Relaxed structures from a DFT study of As on Te's site at the intrinsic stacking fault on (111) in ZnTe (F-43m)

They can include metastable forms and reference structures, such as a clean host or a free molecule. Learned potentials proposed many of the starting structures, and made any amorphous part.

A guest at one site (AsTe95Zn96, charge -1), relaxed in r2SCAN:
192
Lattice="12.9704 -7.4884 0 0 14.9769 0 0 0 28.2747" pbc="T T T"
Te 6.487 -3.746 2.634
Te 10.809 -3.745 2.634
Te 0 0 2.634
Te 4.323 0 2.634
Te 8.647 0 2.632
Te 2.162 3.744 2.634
Te 6.484 3.743 2.634
Te 10.809 3.744 2.634
Te 0 7.49 2.634
Te 4.324 7.488 2.632
Te 8.648 7.488 2.634
Te 2.162 11.233 2.634
Zn 8.649 -4.994 3.53
Zn 2.162 -1.248 3.529
Zn 6.486 -1.249 3.524
Zn 10.809 -1.248 3.524
Zn 0 2.495 3.529
Zn 4.322 2.495 3.53
Zn 8.647 2.496 3.524
Zn 2.162 6.24 3.524
Zn 6.486 6.24 3.524
Zn 10.81 6.24 3.529
Zn 0 9.986 3.53
Zn 4.324 9.984 3.524
Te 8.653 -4.996 6.172
Te 2.16 -1.247 6.169
Te 6.485 -1.249 6.166
Te 10.81 -1.248 6.166
Te 0 2.493 6.169
Te 4.318 2.492 6.172
Te 8.647 2.496 6.166
Te 2.162 6.24 6.166
Te 6.486 6.239 6.166
Te 10.811 6.241 6.169
Te 0 9.991 6.172
Te 4.324 9.985 6.166
Zn 10.815 -6.244 7.085
Zn 4.321 -2.495 7.06
Zn 8.648 -2.498 7.058
Zn 2.156 1.244 7.085
Zn 6.484 1.248 7.058
Zn 10.81 1.249 7.058
Zn 0 4.988 7.06
Zn 4.324 4.99 7.058
Zn 8.651 4.994 7.06
Zn 2.161 8.737 7.058
Zn 6.487 8.737 7.058
Zn 0 12.487 7.085
Te 10.838 -6.257 9.715
Te 4.32 -2.494 9.697
Te 8.651 -2.499 9.697
Te 2.133 1.231 9.715
Te 6.482 1.245 9.697
Te 10.809 1.252 9.697
Te 0 4.987 9.697
Te 4.32 4.99 9.697
Te 8.652 4.994 9.697
Te 2.162 8.741 9.697
Te 6.489 8.734 9.697
Te 0 12.514 9.715
Zn 10.81 -3.763 10.595
Zn 6.482 -3.743 10.581
Zn 4.308 0.009 10.595
Zn 8.647 0 10.585
Zn 2.162 3.725 10.595
Zn 6.489 3.746 10.581
Zn 10.825 3.754 10.595
Zn 0 7.485 10.581
Zn 4.324 7.488 10.585
Zn 8.664 7.497 10.595
Zn 2.146 11.242 10.595
Zn 0 0 10.833
Te 10.816 -3.782 13.242
Te 6.488 -3.746 13.234
As 0 0 13.238
Te 4.288 0.012 13.242
Te 8.647 0 13.238
Te 2.155 3.707 13.242
Te 6.483 3.742 13.234
Te 10.837 3.769 13.242
Te 0 7.491 13.234
Te 4.324 7.488 13.238
Te 8.683 7.5 13.242
Te 2.133 11.257 13.242
Zn 11.011 -6.358 14.04
Zn 1.959 1.131 14.04
Zn 0 12.714 14.04
Zn 4.313 -2.491 14.094
Zn 8.668 -2.511 14.108
Zn 6.462 1.236 14.108
Zn 10.811 1.273 14.108
Zn 0 4.98 14.094
Zn 4.302 4.977 14.108
Zn 8.657 4.998 14.094
Zn 6.509 8.725 14.108
Zn 2.16 8.762 14.108
Te 10.822 -6.248 16.745
Te 2.149 1.24 16.745
Te 0 12.496 16.744
Te 4.323 -2.496 16.766
Te 8.652 -2.499 16.774
Te 6.481 1.245 16.774
Te 10.809 1.253 16.774
Te 0 4.991 16.766
Te 4.319 4.989 16.774
Te 8.649 4.993 16.766
Te 2.162 8.742 16.774
Te 6.49 8.734 16.774
Zn 10.815 -3.767 17.64
Zn 6.483 -3.743 17.647
Zn 4.301 0.006 17.64
Zn 8.647 0 17.649
Zn 2.156 3.721 17.64
Zn 6.489 3.746 17.647
Zn 10.826 3.761 17.64
Zn 0.001 7.485 17.647
Zn 4.324 7.488 17.649
Zn 8.67 7.495 17.64
Zn 2.145 11.249 17.64
Zn 0.001 0 17.658
Te 6.486 -3.745 20.304
Te 10.811 -3.747 20.301
Te 0 0 20.316
Te 4.321 -0.001 20.301
Te 8.647 0 20.305
Te 2.16 3.742 20.301
Te 6.485 3.744 20.304
Te 10.81 3.747 20.301
Te 0 7.489 20.304
Te 4.324 7.488 20.305
Te 8.65 7.488 20.301
Te 2.161 11.235 20.301
Zn 8.65 -4.994 21.182
Zn 10.81 -1.252 21.182
Zn 2.161 -1.248 21.188
Zn 6.482 -1.247 21.182
Zn 0.001 2.494 21.188
Zn 4.321 2.494 21.182
Zn 8.65 2.498 21.182
Zn 2.162 6.237 21.182
Zn 6.489 6.241 21.182
Zn 10.811 6.241 21.188
Zn 0 9.987 21.182
Zn 4.321 9.987 21.182
Te 8.648 -4.993 23.838
Te 2.163 -1.249 23.843
Te 6.485 -1.249 23.838
Te 10.809 -1.249 23.838
Te 0 2.497 23.843
Te 4.323 2.496 23.838
Te 8.647 2.496 23.838
Te 2.162 6.24 23.838
Te 6.486 6.24 23.838
Te 10.808 6.239 23.843
Te 0 9.985 23.838
Te 4.324 9.985 23.838
Zn 10.809 -6.241 24.724
Zn 4.325 -2.497 24.725
Zn 8.647 -2.497 24.722
Zn 2.162 1.248 24.724
Zn 6.485 1.248 24.722
Zn 10.809 1.248 24.722
Zn 0 4.993 24.725
Zn 4.324 4.992 24.722
Zn 8.647 4.992 24.725
Zn 2.162 8.736 24.722
Zn 6.486 8.736 24.722
Zn 0 12.48 24.724
Te 10.809 -6.241 27.375
Te 4.325 -2.497 27.376
Te 8.648 -2.497 27.373
Te 2.162 1.248 27.375
Te 6.485 1.248 27.373
Te 10.809 1.248 27.373
Te 0 4.993 27.376
Te 4.324 4.992 27.373
Te 8.646 4.991 27.376
Te 2.162 8.737 27.373
Te 6.486 8.736 27.373
Te 0 12.48 27.375
Zn 6.487 -3.745 28.263
Zn 10.809 -3.744 28.263
Zn 0 0 28.263
Zn 4.324 0 28.263
Zn 8.647 0 28.261
Zn 2.162 3.744 28.263
Zn 6.484 3.743 28.263
Zn 10.809 3.744 28.263
Zn 0 7.49 28.263
Zn 4.324 7.488 28.261
Zn 8.647 7.488 28.263
Zn 2.162 11.232 28.263

A guest at one site (AsTe95Zn96, charge -1), relaxed in r2SCAN:
192
Lattice="12.9704 -7.4884 0 0 14.9769 0 0 0 28.2747" pbc="T T T"
Te 6.486 -3.744 2.63
Te 10.809 -3.744 2.629
Te 0 0 2.63
Te 4.324 0 2.63
Te 8.647 0 2.63
Te 2.162 3.744 2.63
Te 6.486 3.744 2.629
Te 10.808 3.744 2.63
Te 0 7.489 2.63
Te 4.324 7.489 2.63
Te 8.647 7.488 2.63
Te 2.162 11.233 2.629
Zn 8.648 -4.992 3.518
Zn 2.162 -1.248 3.518
Zn 6.485 -1.248 3.518
Zn 10.809 -1.248 3.518
Zn 0 2.496 3.518
Zn 4.324 2.496 3.518
Zn 8.647 2.496 3.518
Zn 2.162 6.24 3.518
Zn 6.485 6.24 3.518
Zn 10.809 6.24 3.518
Zn 0 9.985 3.518
Zn 4.324 9.985 3.518
Te 8.648 -4.993 6.165
Te 2.162 -1.248 6.164
Te 6.485 -1.248 6.164
Te 10.81 -1.249 6.165
Te 0.001 2.496 6.164
Te 4.323 2.496 6.164
Te 8.646 2.496 6.165
Te 2.162 6.24 6.164
Te 6.484 6.24 6.165
Te 10.809 6.241 6.164
Te 0 9.986 6.165
Te 4.324 9.986 6.165
Zn 10.811 -6.241 7.059
Zn 4.323 -2.494 7.059
Zn 8.647 -2.496 7.055
Zn 2.162 1.248 7.059
Zn 6.484 1.248 7.059
Zn 10.809 1.248 7.055
Zn 0.001 4.991 7.059
Zn 4.323 4.991 7.059
Zn 8.647 4.992 7.055
Zn 2.162 8.737 7.055
Zn 6.485 8.737 7.055
Zn 0.001 12.483 7.059
Te 10.814 -6.242 9.7
Te 4.323 -2.491 9.7
Te 8.647 -2.496 9.696
Te 2.162 1.248 9.697
Te 6.48 1.247 9.7
Te 10.809 1.248 9.696
Te 0.004 4.989 9.7
Te 4.32 4.989 9.699
Te 8.647 4.992 9.696
Te 2.162 8.737 9.696
Te 6.485 8.737 9.696
Te 0.001 12.486 9.7
Zn 6.483 -3.743 10.593
Zn 10.81 -3.745 10.596
Zn 0.007 0.004 10.619
Zn 4.317 0.004 10.619
Zn 8.644 0.002 10.593
Zn 2.162 3.737 10.619
Zn 6.485 3.744 10.596
Zn 10.811 3.746 10.593
Zn 0 7.486 10.593
Zn 4.324 7.485 10.593
Zn 8.65 7.49 10.593
Zn 2.162 11.234 10.596
Te 6.482 -3.742 13.241
Te 10.813 -3.747 13.242
Te 8.643 0.002 13.241
Te 6.481 3.742 13.242
Te 10.812 3.746 13.241
Te 0 7.484 13.241
Te 4.323 7.484 13.241
Te 8.651 7.49 13.241
Te 2.162 11.237 13.242
Te 0.028 0.016 13.257
Te 4.295 0.016 13.257
Te 2.162 3.712 13.257
Zn 10.825 -6.249 14.144
Zn 4.323 -2.478 14.144
Zn 8.65 -2.498 14.131
Zn 6.469 1.239 14.144
Zn 10.809 1.248 14.133
Zn 0.016 4.982 14.144
Zn 4.308 4.983 14.144
Zn 8.643 4.99 14.131
Zn 2.162 8.74 14.131
Zn 6.485 8.736 14.133
Zn 0.001 12.499 14.144
Zn 2.161 1.248 14.376
Te 10.845 -6.252 16.79
Te 4.316 -2.459 16.79
Te 8.645 -2.495 16.783
As 2.162 1.248 16.781
Te 6.449 1.236 16.789
Te 10.809 1.248 16.785
Te 0.028 4.967 16.79
Te 4.296 4.967 16.789
Te 8.649 4.993 16.783
Te 2.162 8.734 16.783
Te 6.485 8.736 16.785
Te 0.008 12.518 16.789
Zn 10.819 -3.75 17.639
Zn 6.463 -3.73 17.65
Zn 0.203 0.117 17.581
Zn 4.121 0.117 17.581
Zn 2.162 3.51 17.581
Zn 6.475 3.738 17.639
Zn 10.831 3.759 17.65
Zn 0.002 7.462 17.65
Zn 2.162 11.245 17.639
Zn 8.624 0.012 17.65
Zn 4.322 7.462 17.65
Zn 8.671 7.5 17.65
Te 6.484 -3.742 20.306
Te 10.816 -3.749 20.302
Te 0.009 0.005 20.272
Te 4.315 0.005 20.272
Te 8.644 0 20.306
Te 2.162 3.734 20.272
Te 6.478 3.74 20.301
Te 10.81 3.747 20.305
Te 0.002 7.486 20.305
Te 4.322 7.486 20.306
Te 8.65 7.488 20.306
Te 2.162 11.241 20.302
Zn 8.651 -4.989 21.175
Zn 10.808 -1.254 21.175
Zn 2.162 -1.225 21.174
Zn 6.463 -1.235 21.166
Zn 0.02 2.485 21.174
Zn 4.304 2.485 21.174
Zn 8.643 2.5 21.175
Zn 2.162 6.214 21.166
Zn 6.486 6.235 21.175
Zn 10.832 6.253 21.166
Zn 0.006 9.986 21.175
Zn 4.318 9.986 21.175
Te 8.648 -4.992 23.835
Te 2.162 -1.247 23.835
Te 6.483 -1.247 23.829
Te 10.809 -1.249 23.835
Te 0.001 2.496 23.835
Te 4.323 2.496 23.835
Te 8.647 2.496 23.834
Te 2.162 6.237 23.829
Te 6.485 6.24 23.834
Te 10.811 6.242 23.829
Te 0.001 9.985 23.835
Te 4.323 9.985 23.835
Zn 10.812 -6.241 24.714
Zn 4.322 -2.494 24.714
Zn 8.644 -2.494 24.712
Zn 2.162 1.248 24.716
Zn 6.483 1.248 24.714
Zn 10.809 1.248 24.713
Zn 0.002 4.99 24.714
Zn 4.322 4.99 24.714
Zn 8.651 4.994 24.711
Zn 2.162 8.733 24.712
Zn 6.485 8.737 24.713
Zn 0.002 12.483 24.714
Te 10.809 -6.241 27.369
Te 4.324 -2.496 27.369
Te 8.646 -2.496 27.368
Te 2.162 1.248 27.371
Te 6.486 1.248 27.369
Te 10.809 1.248 27.369
Te 0 4.993 27.369
Te 4.324 4.993 27.369
Te 8.648 4.993 27.368
Te 2.162 8.736 27.368
Te 6.485 8.736 27.369
Te 0 12.481 27.369
Zn 6.486 -3.744 28.254
Zn 10.809 -3.744 28.252
Zn 0 0 28.254
Zn 4.324 0 28.254
Zn 8.647 0 28.254
Zn 2.162 3.744 28.254
Zn 6.486 3.744 28.252
Zn 10.809 3.744 28.253
Zn 0 7.489 28.254
Zn 4.324 7.489 28.254
Zn 8.647 7.488 28.253
Zn 2.162 11.232 28.252

A guest at one site (AsTe95Zn96, charge -1), relaxed in r2SCAN:
192
Lattice="12.9704 -7.4884 0 0 14.9769 0 0 0 28.2747" pbc="T T T"
Zn 10.811 -3.745 0
Zn 0.001 0 -0.001
Zn 4.323 0 -0.001
Zn 2.162 3.743 -0.001
Zn 6.484 3.743 0
Zn 2.162 11.235 0
Te 6.486 -3.743 2.636
Te 10.815 -3.748 2.642
Te 0.003 0.002 2.639
Te 4.321 0.002 2.64
Te 8.646 0 2.636
Te 2.162 3.741 2.64
Te 6.48 3.741 2.642
Te 10.809 3.745 2.636
Te 0.001 7.488 2.636
Te 4.323 7.488 2.636
Te 8.648 7.488 2.636
Te 2.162 11.239 2.642
Zn 8.649 -4.991 3.528
Zn 6.481 -1.246 3.531
Zn 10.808 -1.249 3.528
Zn 8.646 2.497 3.528
Zn 2.162 6.236 3.531
Zn 6.486 6.239 3.528
Zn 10.813 6.243 3.531
Zn 0.002 9.985 3.528
Zn 4.323 9.985 3.528
Zn 2.162 -1.242 3.556
Zn 0.006 2.493 3.555
Zn 4.319 2.493 3.556
Te 8.649 -4.992 6.167
Te 2.162 -1.214 6.187
Te 6.477 -1.243 6.169
Te 10.81 -1.25 6.167
Te 0.029 2.48 6.187
Te 4.295 2.479 6.187
Te 8.646 2.497 6.167
Te 2.163 6.23 6.169
Te 6.485 6.239 6.167
Te 10.818 6.246 6.169
Te 0.001 9.986 6.167
Te 4.323 9.986 6.167
Zn 8.639 -2.491 7.046
Zn 10.809 1.248 7.049
Zn 8.656 4.998 7.046
Zn 2.162 8.727 7.046
Zn 6.486 8.737 7.049
Zn 10.824 -6.225 7.061
Zn 12.966 -2.516 7.06
Zn 6.471 1.264 7.06
Zn 4.33 4.971 7.061
Zn 0.022 12.487 7.06
Zn 4.304 12.487 7.06
Zn 2.161 1.248 7.295
Te 10.844 -6.252 9.698
Te 4.315 -2.459 9.697
Te 8.645 -2.495 9.69
As 2.162 1.248 9.692
Te 6.449 1.237 9.697
Te 10.809 1.248 9.694
Te 0.028 4.968 9.697
Te 4.295 4.967 9.698
Te 8.649 4.994 9.69
Te 2.162 8.735 9.69
Te 6.485 8.737 9.694
Te 0.008 12.518 9.697
Zn 10.82 -3.751 10.547
Zn 0.202 0.116 10.489
Zn 4.122 0.116 10.49
Zn 2.16 3.512 10.488
Zn 6.475 3.738 10.547
Zn 2.162 11.246 10.547
Zn 6.464 -3.728 10.559
Zn 8.623 0.012 10.558
Zn 10.83 3.759 10.559
Zn 0.003 7.464 10.559
Zn 4.322 7.462 10.558
Zn 8.67 7.5 10.559
Te 6.481 -3.741 13.226
Te 10.809 -3.745 13.22
Te 0.012 0.007 13.196
Te 4.31 0.008 13.196
Te 8.642 0.002 13.226
Te 2.161 3.73 13.195
Te 6.484 3.744 13.22
Te 10.812 3.747 13.226
Te 0 7.484 13.226
Te 4.323 7.484 13.226
Te 8.651 7.491 13.226
Te 2.161 11.234 13.22
Zn 10.83 -6.248 14.098
Zn 4.318 -2.473 14.097
Zn 8.649 -2.497 14.106
Zn 2.16 1.248 14.113
Zn 6.463 1.241 14.097
Zn 10.808 1.248 14.108
Zn 0.017 4.977 14.098
Zn 4.306 4.977 14.098
Zn 8.644 4.991 14.106
Zn 2.161 8.74 14.106
Zn 6.484 8.736 14.108
Zn 0.004 12.504 14.098
Te 10.811 -6.241 16.769
Te 4.323 -2.493 16.768
Te 8.648 -2.496 16.772
Te 2.162 1.248 16.782
Te 6.482 1.247 16.768
Te 10.809 1.248 16.773
Te 0.002 4.991 16.768
Te 4.321 4.99 16.768
Te 8.646 4.992 16.772
Te 2.162 8.738 16.772
Te 6.485 8.737 16.773
Te 0.001 12.484 16.769
Zn 6.483 -3.741 17.654
Zn 10.812 -3.746 17.653
Zn 0.002 0.001 17.659
Zn 4.322 0.001 17.659
Zn 8.643 0.001 17.654
Zn 2.162 3.742 17.659
Zn 6.482 3.743 17.653
Zn 10.811 3.747 17.654
Zn 0.001 7.485 17.654
Zn 4.323 7.485 17.654
Zn 8.65 7.49 17.654
Zn 2.162 11.236 17.653
Te 6.485 -3.744 20.308
Te 10.809 -3.745 20.308
Te -0.001 -0.001 20.313
Te 4.325 -0.001 20.313
Te 8.647 0 20.308
Te 2.162 3.745 20.312
Te 6.485 3.744 20.308
Te 10.809 3.745 20.308
Te 0 7.488 20.308
Te 4.323 7.488 20.308
Te 8.647 7.488 20.308
Te 2.162 11.233 20.308
Zn 8.647 -4.992 21.192
Zn 2.162 -1.248 21.194
Zn 6.486 -1.248 21.195
Zn 10.809 -1.248 21.192
Zn 0 2.496 21.194
Zn 4.324 2.496 21.194
Zn 8.647 2.496 21.192
Zn 2.162 6.241 21.195
Zn 6.485 6.24 21.192
Zn 10.808 6.24 21.195
Zn 0.001 9.985 21.192
Zn 4.323 9.985 21.192
Te 8.648 -4.992 23.843
Te 2.162 -1.248 23.845
Te 6.486 -1.249 23.846
Te 10.809 -1.248 23.843
Te 0 2.496 23.845
Te 4.324 2.496 23.845
Te 8.647 2.496 23.843
Te 2.162 6.241 23.846
Te 6.485 6.24 23.843
Te 10.808 6.24 23.846
Te 0 9.985 23.843
Te 4.324 9.985 23.843
Zn 10.809 -6.24 24.733
Zn 4.324 -2.496 24.733
Zn 8.648 -2.497 24.733
Zn 2.162 1.248 24.733
Zn 6.486 1.248 24.733
Zn 10.809 1.248 24.731
Zn 0 4.992 24.733
Zn 4.324 4.992 24.733
Zn 8.646 4.992 24.733
Zn 2.162 8.738 24.733
Zn 6.486 8.737 24.731
Zn 0 12.481 24.733
Te 10.81 -6.241 27.379
Te 4.324 -2.495 27.379
Te 8.649 -2.497 27.379
Te 2.162 1.248 27.379
Te 6.485 1.248 27.379
Te 10.809 1.248 27.377
Te 0.001 4.992 27.379
Te 4.323 4.992 27.379
Te 8.646 4.991 27.379
Te 2.162 8.739 27.379
Te 6.486 8.737 27.377
Te 0.001 12.481 27.379
Zn 6.486 -3.744 28.269
Zn 8.647 0 28.269
Zn 10.809 3.745 28.269
Zn 0.001 7.488 28.269
Zn 4.324 7.488 28.269
Zn 8.648 7.488 28.269

A guest at one site (AsTe95Zn96, charge -1), relaxed in r2SCAN:
192
Lattice="12.9704 -7.4884 0 0 14.9769 0 0 0 28.2747" pbc="T T T"
Zn 10.802 -3.765 0
Zn 4.308 0.017 0
Zn 2.168 3.724 0
Zn 10.83 3.75 0
Zn 8.662 7.505 0
Zn 2.14 11.238 0.001
Zn 0 0.001 0.233
Te 10.836 -3.769 2.638
Te 6.483 -3.742 2.631
As 0 0.001 2.63
Te 4.288 -0.01 2.638
Te 8.647 0.001 2.633
Te 2.134 3.719 2.638
Te 6.487 3.746 2.631
Te 10.817 3.781 2.638
Te 0 7.487 2.631
Te 4.323 7.489 2.633
Te 8.683 7.478 2.638
Te 2.153 11.27 2.638
Zn 1.961 -1.131 3.422
Zn 0 2.265 3.422
Zn 11.01 6.357 3.422
Zn 8.658 -4.998 3.484
Zn 10.81 -1.273 3.494
Zn 6.462 -1.236 3.494
Zn 4.313 2.491 3.484
Zn 8.668 2.511 3.494
Zn 2.16 6.215 3.494
Zn 6.509 6.253 3.494
Zn 0 9.998 3.484
Zn 4.302 10 3.494
Te 8.654 -4.996 6.148
Te 2.153 -1.243 6.117
Te 0 2.487 6.117
Te 4.317 2.493 6.148
Te 10.817 6.246 6.117
Te 0 9.993 6.148
Te 6.482 -1.247 6.152
Te 10.81 -1.25 6.152
Te 8.648 2.499 6.152
Te 2.16 6.239 6.152
Te 6.488 6.241 6.152
Te 4.322 9.988 6.152
Zn 10.829 -6.251 7.019
Zn 4.301 -2.482 7.012
Zn 8.646 -2.501 7.022
Zn 2.142 1.237 7.019
Zn 6.481 1.252 7.022
Zn 10.814 1.25 7.022
Zn 0 4.966 7.012
Zn 4.325 4.988 7.022
Zn 8.67 5.006 7.012
Zn 2.157 8.739 7.022
Zn 6.489 8.741 7.022
Zn 0 12.505 7.019
Te 10.81 -6.24 9.68
Te 4.321 -2.494 9.675
Te 8.647 -2.496 9.681
Te 2.161 1.248 9.68
Te 6.485 1.249 9.681
Te 10.809 1.249 9.681
Te 0 4.99 9.675
Te 4.324 4.992 9.681
Te 8.65 4.995 9.675
Te 2.161 8.738 9.681
Te 6.486 8.738 9.681
Te 0 12.482 9.68
Zn 6.482 -3.741 10.562
Zn 10.81 -3.746 10.564
Zn 0 0.001 10.566
Zn 4.321 0.001 10.564
Zn 8.647 0.001 10.564
Zn 2.16 3.742 10.564
Zn 6.489 3.747 10.562
Zn 10.81 3.748 10.564
Zn 0 7.485 10.562
Zn 4.324 7.489 10.564
Zn 8.65 7.489 10.564
Zn 2.16 11.236 10.564
Te 6.484 -3.743 13.228
Te 10.809 -3.743 13.229
Te 0 0.001 13.231
Te 4.323 0.001 13.229
Te 8.647 0.001 13.229
Te 2.162 3.745 13.229
Te 6.486 3.746 13.228
Te 10.808 3.745 13.229
Te 0 7.488 13.228
Te 4.323 7.489 13.229
Te 8.647 7.489 13.229
Te 2.162 11.233 13.229
Zn 10.808 -6.24 14.123
Zn 4.323 -2.495 14.123
Zn 8.646 -2.496 14.122
Zn 2.162 1.249 14.123
Zn 6.485 1.249 14.122
Zn 10.809 1.249 14.122
Zn 0 4.993 14.123
Zn 4.324 4.993 14.122
Zn 8.647 4.993 14.123
Zn 2.161 8.737 14.122
Zn 6.485 8.738 14.122
Zn 0 12.481 14.123
Te 10.809 -6.239 16.781
Te 4.324 -2.495 16.782
Te 8.647 -2.495 16.781
Te 2.162 1.249 16.781
Te 6.485 1.249 16.781
Te 10.809 1.249 16.781
Te 0 4.993 16.782
Te 4.324 4.993 16.781
Te 8.647 4.993 16.782
Te 2.162 8.738 16.781
Te 6.485 8.738 16.781
Te 0 12.482 16.781
Zn 6.486 -3.743 17.674
Zn 10.809 -3.743 17.674
Zn 0 0.001 17.674
Zn 4.324 0.001 17.674
Zn 8.647 0.001 17.673
Zn 2.162 3.745 17.674
Zn 6.485 3.745 17.674
Zn 10.809 3.745 17.674
Zn 0 7.49 17.674
Zn 4.324 7.489 17.673
Zn 8.647 7.49 17.674
Zn 2.162 11.234 17.674
Te 6.487 -3.744 20.319
Te 10.809 -3.744 20.318
Te 0 0.001 20.318
Te 4.323 0.001 20.318
Te 8.647 0.001 20.317
Te 2.161 3.745 20.318
Te 6.484 3.744 20.319
Te 10.809 3.746 20.318
Te 0 7.491 20.319
Te 4.323 7.489 20.317
Te 8.648 7.489 20.318
Te 2.161 11.234 20.318
Zn 8.649 -4.992 21.214
Zn 2.161 -1.247 21.213
Zn 6.485 -1.247 21.209
Zn 10.809 -1.248 21.209
Zn 0 2.496 21.213
Zn 4.322 2.496 21.214
Zn 8.647 2.498 21.209
Zn 2.162 6.241 21.209
Zn 6.486 6.241 21.209
Zn 10.809 6.242 21.213
Zn 0 9.987 21.214
Zn 4.323 9.986 21.209
Te 8.652 -4.995 23.855
Te 2.159 -1.246 23.853
Te 6.484 -1.248 23.851
Te 10.809 -1.248 23.851
Te 0 2.494 23.853
Te 4.318 2.494 23.855
Te 8.647 2.498 23.851
Te 2.161 6.24 23.851
Te 6.486 6.241 23.851
Te 10.811 6.243 23.853
Te 0 9.992 23.855
Te 4.323 9.987 23.851
Zn 4.32 -2.493 24.747
Zn 8.646 -2.497 24.742
Zn 10.81 1.249 24.742
Zn 6.484 1.25 24.742
Zn 0 4.989 24.747
Zn 4.324 4.992 24.742
Zn 8.651 4.995 24.747
Zn 2.16 8.737 24.742
Zn 6.486 8.739 24.742
Zn 10.814 -6.243 24.769
Zn 2.157 1.246 24.769
Zn 0 12.488 24.769
Te 10.837 -6.256 27.4
Te 4.314 -2.49 27.385
Te 8.647 -2.497 27.381
Te 2.133 1.232 27.4
Te 6.483 1.249 27.381
Te 10.81 1.25 27.381
Te 0 4.983 27.385
Te 4.323 4.991 27.381
Te 8.656 4.998 27.385
Te 2.161 8.739 27.381
Te 6.487 8.738 27.381
Te 0 12.515 27.4
Zn 6.477 -3.739 28.261
Zn 8.647 0.001 28.264
Zn 6.494 3.75 28.261
Zn 0 7.48 28.261
Zn 4.324 7.489 28.264
